Relaxed structures: Im-3m Na(110) on P-31c Ti6O(0001)

11 cells of Na(110) on 6 of Ti6O(0001), with [1-1-2] along [11-20]; the film is strained by +2.8% and −3.6% in the plane and +1.2% along its normal. The learned potential PET-MAD placed the film on the substrate, for up to three pairs of terminations. DFT then relaxed up to 6 Å on each side of the interface, with the rest of the substrate held and the rest of the film rigid, and the same atoms of each slab alone.

The interface (Na44O18Ti108), relaxed in r2SCAN+rVV10:
170
Lattice="-10.1944 0 0 2.5486 -13.2429 0 0 0 38.4" pbc="T T F"
O -5.102 -11.775 6.963
O -0.004 -11.775 6.963
O -7.65 -7.36 6.963
O -2.553 -7.36 6.963
O -5.102 -2.946 6.963
O -0.004 -2.946 6.963
Ti -4.275 -13.192 7.97
Ti 0.822 -13.192 7.97
Ti -6.744 -11.779 7.968
Ti -1.647 -11.779 7.968
Ti -4.281 -10.351 7.972
Ti 0.816 -10.351 7.972
Ti -6.824 -8.778 7.97
Ti -1.727 -8.778 7.97
Ti -4.196 -7.364 7.968
Ti 0.902 -7.364 7.968
Ti -6.83 -5.937 7.972
Ti -1.732 -5.937 7.972
Ti -4.275 -4.364 7.97
Ti 0.822 -4.364 7.97
Ti -6.744 -2.95 7.968
Ti -1.647 -2.95 7.968
Ti -9.378 -1.523 7.972
Ti -4.281 -1.523 7.972
Ti -3.393 -11.761 10.198
Ti 1.704 -11.761 10.198
Ti -5.967 -10.303 10.195
Ti -0.869 -10.303 10.195
Ti -8.488 -8.847 10.197
Ti -3.391 -8.847 10.197
Ti -5.942 -7.347 10.198
Ti -0.845 -7.347 10.198
Ti -8.515 -5.888 10.195
Ti -3.418 -5.888 10.195
Ti -5.939 -4.432 10.197
Ti -0.842 -4.432 10.197
Ti -8.49 -2.932 10.198
Ti -3.393 -2.932 10.198
Ti -5.967 -1.474 10.195
Ti -0.869 -1.474 10.195
Ti -8.488 -0.018 10.197
Ti -3.391 -0.018 10.197
O -7.647 -10.3 11.411
O -2.55 -10.3 11.411
O -5.098 -5.885 11.411
O -0.001 -5.885 11.411
O -7.647 -1.471 11.411
O -2.55 -1.471 11.411
Ti -6.811 -11.759 12.647
Ti -1.714 -11.759 12.647
Ti -4.229 -10.294 12.647
Ti 0.868 -10.294 12.647
Ti -6.8 -8.848 12.647
Ti -1.703 -8.848 12.647
Ti -4.262 -7.345 12.647
Ti 0.835 -7.345 12.647
Ti -6.778 -5.879 12.647
Ti -1.681 -5.879 12.647
Ti -4.251 -4.433 12.647
Ti 0.846 -4.433 12.647
Ti -6.811 -2.93 12.647
Ti -1.714 -2.93 12.647
Ti -9.326 -1.465 12.647
Ti -4.229 -1.465 12.647
Ti -6.8 -0.019 12.647
Ti -1.703 -0.019 12.647
Ti -5.933 -13.229 14.88
Ti -0.85 -13.223 14.895
Ti -3.408 -11.772 14.882
Ti 1.674 -11.775 14.892
Ti -5.931 -10.308 14.878
Ti -0.842 -10.315 14.899
Ti -3.39 -8.803 14.895
Ti 1.696 -8.81 14.895
Ti -5.969 -7.359 14.892
Ti -0.868 -7.363 14.902
Ti -8.489 -5.901 14.893
Ti -3.378 -5.896 14.897
Ti -5.936 -4.396 14.897
Ti -0.841 -4.4 14.896
Ti -8.509 -2.956 14.893
Ti -3.412 -2.946 14.896
Ti -5.927 -1.487 14.892
Ti -0.834 -1.488 14.891
O -5.091 -11.769 16.101
O -0.006 -11.774 16.128
O -7.658 -7.351 16.124
O -2.546 -7.355 16.136
O -5.089 -2.941 16.128
O 0.002 -2.95 16.124
Ti -4.241 -13.206 17.348
Ti -6.782 -11.777 17.313
Ti -4.263 -10.314 17.341
Ti -6.826 -8.81 17.339
Ti -9.353 -1.485 17.338
Ti 0.832 -13.237 17.36
Ti -1.67 -11.773 17.389
Ti 0.829 -10.33 17.377
Ti -1.712 -8.803 17.396
Ti -4.237 -7.353 17.358
Ti 0.871 -7.351 17.399
Ti -6.82 -5.897 17.363
Ti -1.714 -5.91 17.394
Ti -9.347 -4.382 17.387
Ti -4.258 -4.391 17.378
Ti -1.671 -2.953 17.373
Ti -6.761 -2.92 17.372
Ti -4.248 -1.495 17.381
Ti -5.932 -13.215 19.48
Ti 1.737 -11.818 19.528
Ti -3.402 -11.723 19.547
Ti -5.981 -10.312 19.474
Ti -3.455 -8.823 19.543
Ti -5.99 -7.389 19.522
Ti -8.452 -2.887 19.549
Ti -0.808 -1.479 19.537
Ti -0.854 -10.285 19.6
Ti 1.693 -8.88 19.567
Ti -0.843 -7.348 19.611
Ti -8.49 -5.861 19.583
Ti -3.442 -5.891 19.563
Ti -5.97 -4.418 19.557
Ti -0.838 -4.412 19.577
Ti -3.383 -2.956 19.581
Ti -5.941 -1.407 19.564
Ti -3.382 -0.014 19.585
Na -2.549 -12.482 22.493
Na 0.886 -11.158 22.481
Na -5.77 -9.991 22.47
Na -2.27 -8.832 22.483
Na 1.14 -7.569 22.481
Na -5.575 -6.365 22.468
Na -2.13 -5.221 22.485
Na -8.908 -4.037 22.478
Na -5.388 -2.829 22.475
Na -1.959 -1.583 22.483
Na -8.643 -0.445 22.47
Na -7.678 -12.421 25.611
Na -4.196 -11.221 25.616
Na -0.723 -10.018 25.633
Na -7.443 -8.809 25.612
Na -3.969 -7.606 25.607
Na -0.495 -6.405 25.62
Na -7.217 -5.196 25.613
Na -3.743 -3.994 25.619
Na -0.271 -2.79 25.616
Na -6.984 -1.588 25.614
Na -3.508 -0.386 25.637
Na -2.584 -12.428 28.566
Na 0.892 -11.225 28.566
Na -5.827 -10.021 28.566
Na -2.352 -8.817 28.566
Na 1.123 -7.613 28.566
Na -5.596 -6.409 28.566
Na -2.12 -5.205 28.566
Na -8.839 -4.001 28.566
Na -5.364 -2.797 28.566
Na -1.889 -1.593 28.566
Na -8.608 -0.389 28.566
Na -7.681 -12.424 31.558
Na -4.205 -11.22 31.558
Na -0.73 -10.017 31.558
Na -7.449 -8.813 31.558
Na -3.974 -7.609 31.558
Na -0.498 -6.405 31.558
Na -7.217 -5.201 31.558
Na -3.742 -3.997 31.558
Na -0.267 -2.793 31.558
Na -6.986 -1.589 31.558
Na -3.51 -0.385 31.558

The strained slab of Im-3m Na(110) alone (Na44), relaxed in r2SCAN+rVV10:
44
Lattice="-10.1944 0 0 2.5486 -13.2429 0 0 0 22.4" pbc="T T F"
Na 0.894 -11.21 6.742
Na -5.824 -10.017 6.742
Na -2.346 -8.82 6.743
Na 1.127 -7.603 6.742
Na -5.598 -6.405 6.745
Na -2.124 -5.2 6.743
Na -5.368 -2.799 6.74
Na -1.891 -1.579 6.745
Na -8.608 -0.379 6.749
Na -2.581 -12.431 6.754
Na -8.842 -3.99 6.75
Na -7.68 -12.411 9.693
Na -4.208 -11.21 9.693
Na -0.733 -10.019 9.698
Na -7.448 -8.803 9.692
Na -3.971 -7.599 9.691
Na -0.494 -6.398 9.693
Na -7.216 -5.192 9.697
Na -3.743 -3.986 9.695
Na -0.264 -2.787 9.696
Na -6.986 -1.581 9.691
Na -3.505 -0.383 9.7
Na -2.584 -12.427 12.668
Na 0.891 -11.223 12.668
Na -5.828 -10.02 12.668
Na -2.352 -8.816 12.668
Na 1.123 -7.612 12.668
Na -5.596 -6.408 12.668
Na -2.121 -5.204 12.668
Na -8.84 -4 12.668
Na -5.364 -2.796 12.668
Na -1.889 -1.592 12.668
Na -8.608 -0.388 12.668
Na -7.681 -12.423 15.66
Na -4.206 -11.219 15.66
Na -0.73 -10.015 15.66
Na -7.449 -8.812 15.66
Na -3.974 -7.608 15.66
Na -0.499 -6.404 15.66
Na -7.218 -5.2 15.66
Na -3.742 -3.996 15.66
Na -0.267 -2.792 15.66
Na -6.986 -1.588 15.66
Na -3.511 -0.384 15.66

The interface (Na44O18Ti108), relaxed in r2SCAN+rVV10:
170
Lattice="-10.1944 0 0 2.5486 -13.2429 0 0 0 38.4" pbc="T T F"
Ti -6.81 -11.78 7.48
Ti -1.713 -11.78 7.48
Ti -4.245 -10.3 7.481
Ti 0.852 -10.3 7.481
Ti -6.797 -8.846 7.48
Ti -1.699 -8.846 7.48
Ti -4.261 -7.365 7.48
Ti 0.836 -7.365 7.48
Ti -6.794 -5.886 7.481
Ti -1.696 -5.886 7.481
Ti -4.248 -4.432 7.48
Ti 0.849 -4.432 7.48
Ti -6.81 -2.951 7.48
Ti -1.713 -2.951 7.48
Ti -9.342 -1.471 7.481
Ti -4.245 -1.471 7.481
Ti -6.797 -0.018 7.48
Ti -1.699 -0.018 7.48
Ti -5.937 -13.229 9.674
Ti -0.84 -13.229 9.674
Ti -3.422 -11.776 9.671
Ti 1.675 -11.776 9.671
Ti -5.939 -10.321 9.675
Ti -0.842 -10.321 9.675
Ti -8.486 -8.815 9.674
Ti -3.389 -8.815 9.674
Ti -5.971 -7.362 9.671
Ti -0.874 -7.362 9.671
Ti -8.487 -5.907 9.675
Ti -3.39 -5.907 9.675
Ti -5.937 -4.4 9.674
Ti -0.84 -4.4 9.674
Ti -8.52 -2.947 9.671
Ti -3.422 -2.947 9.671
Ti -5.939 -1.493 9.675
Ti -0.842 -1.493 9.675
O -5.098 -11.771 10.884
O -0.001 -11.771 10.884
O -7.647 -7.357 10.884
O -2.55 -7.357 10.884
O -5.098 -2.943 10.884
O -0.001 -2.943 10.884
Ti -4.251 -13.224 12.118
Ti 0.846 -13.224 12.118
Ti -6.778 -11.778 12.118
Ti -1.681 -11.778 12.118
Ti -4.262 -10.313 12.118
Ti 0.835 -10.313 12.118
Ti -6.8 -8.809 12.118
Ti -1.703 -8.809 12.118
Ti -4.229 -7.364 12.118
Ti 0.868 -7.364 12.118
Ti -6.811 -5.898 12.118
Ti -1.714 -5.898 12.118
Ti -4.251 -4.395 12.118
Ti 0.846 -4.395 12.118
Ti -6.778 -2.949 12.118
Ti -1.681 -2.949 12.118
Ti -9.36 -1.484 12.118
Ti -4.262 -1.484 12.118
Ti -3.383 -11.759 14.363
Ti 1.714 -11.759 14.363
Ti -5.965 -10.294 14.363
Ti -0.868 -10.294 14.363
Ti -3.394 -8.848 14.363
Ti 1.703 -8.848 14.363
Ti -5.932 -7.345 14.363
Ti -0.835 -7.345 14.363
Ti -8.514 -5.879 14.363
Ti -3.417 -5.879 14.363
Ti -5.943 -4.433 14.363
Ti -0.846 -4.433 14.363
Ti -8.481 -2.93 14.363
Ti -3.383 -2.93 14.363
Ti -5.965 -1.465 14.363
Ti -0.868 -1.465 14.363
Ti -8.492 -0.019 14.363
Ti -3.394 -0.019 14.363
O -7.646 -10.298 15.605
O -2.547 -10.3 15.594
O -5.088 -5.88 15.59
O -0.003 -5.89 15.591
O -7.657 -1.468 15.587
O -2.546 -1.47 15.609
Ti -1.69 -11.751 16.826
Ti -4.224 -10.303 16.834
Ti -6.803 -8.84 16.849
Ti -1.715 -8.848 16.837
Ti -4.243 -7.324 16.829
Ti 0.845 -7.342 16.837
Ti -6.772 -5.891 16.804
Ti -1.672 -5.905 16.838
Ti -4.258 -4.42 16.847
Ti 0.825 -4.427 16.812
Ti -6.818 -2.926 16.801
Ti -9.331 -1.472 16.849
Ti -4.229 -1.468 16.847
Ti -6.831 -0.011 16.814
Ti -6.802 -11.744 16.852
Ti 0.88 -10.296 16.863
Ti -1.72 -2.919 16.871
Ti -1.71 -0.021 16.868
Ti -3.433 -11.802 18.995
Ti -0.849 -10.337 19.044
Ti -3.391 -8.786 19.049
Ti -5.959 -7.307 19.016
Ti -8.448 -5.905 18.981
Ti -5.957 -4.358 18.985
Ti -0.814 -4.412 19.036
Ti -8.546 -2.978 19
Ti -5.982 -1.508 18.987
Ti -5.923 -13.208 19.059
Ti -0.847 -13.186 19.069
Ti 1.658 -11.761 19.084
Ti -5.896 -10.331 19.067
Ti -8.439 -8.755 19.08
Ti -0.877 -7.385 19.068
Ti -3.356 -5.901 19.065
Ti -3.485 -2.916 19.108
Ti -0.813 -1.527 19.102
O -2.548 -7.356 20.049
O -5.065 -11.775 20.096
O 0.011 -11.748 20.144
O -7.61 -7.299 20.113
O 0.012 -2.983 20.129
O -5.178 -2.934 20.111
Na 0.561 -13.212 21.937
Na -3.13 -10.864 21.93
Na 0.484 -9.999 21.899
Na -6.268 -8.33 21.921
Na -8.962 -6.297 21.936
Na -5.227 -4.594 21.925
Na -1.665 -3.465 21.907
Na -8.807 -2.272 21.946
Na -5.197 -1.307 21.914
Na -6.35 -11.958 21.989
Na -2.404 -7.156 22.22
Na -4.398 -13.109 24.988
Na -0.996 -11.9 25.024
Na -7.689 -10.626 25.02
Na -4.2 -9.425 25.032
Na -0.407 -4.701 25.034
Na -7.14 -3.458 24.986
Na -3.617 -2.261 25.015
Na -0.213 -1.013 25.024
Na -0.615 -8.318 25.058
Na -7.357 -7.018 25.142
Na -3.926 -5.813 25.115
Na 0.746 -13.034 28.012
Na -5.973 -11.831 28.012
Na -2.498 -10.627 28.012
Na 0.977 -9.423 28.012
Na -5.742 -8.219 28.012
Na -2.266 -7.015 28.012
Na -8.985 -5.811 28.012
Na -5.51 -4.607 28.012
Na -2.035 -3.403 28.012
Na -8.754 -2.199 28.012
Na -5.278 -0.995 28.012
Na -4.351 -13.03 31.004
Na -0.876 -11.826 31.004
Na -7.595 -10.622 31.004
Na -4.12 -9.419 31.004
Na -0.644 -8.215 31.004
Na -7.363 -7.011 31.004
Na -3.888 -5.807 31.004
Na -0.413 -4.603 31.004
Na -7.132 -3.399 31.004
Na -3.656 -2.195 31.004
Na -0.181 -0.991 31.004
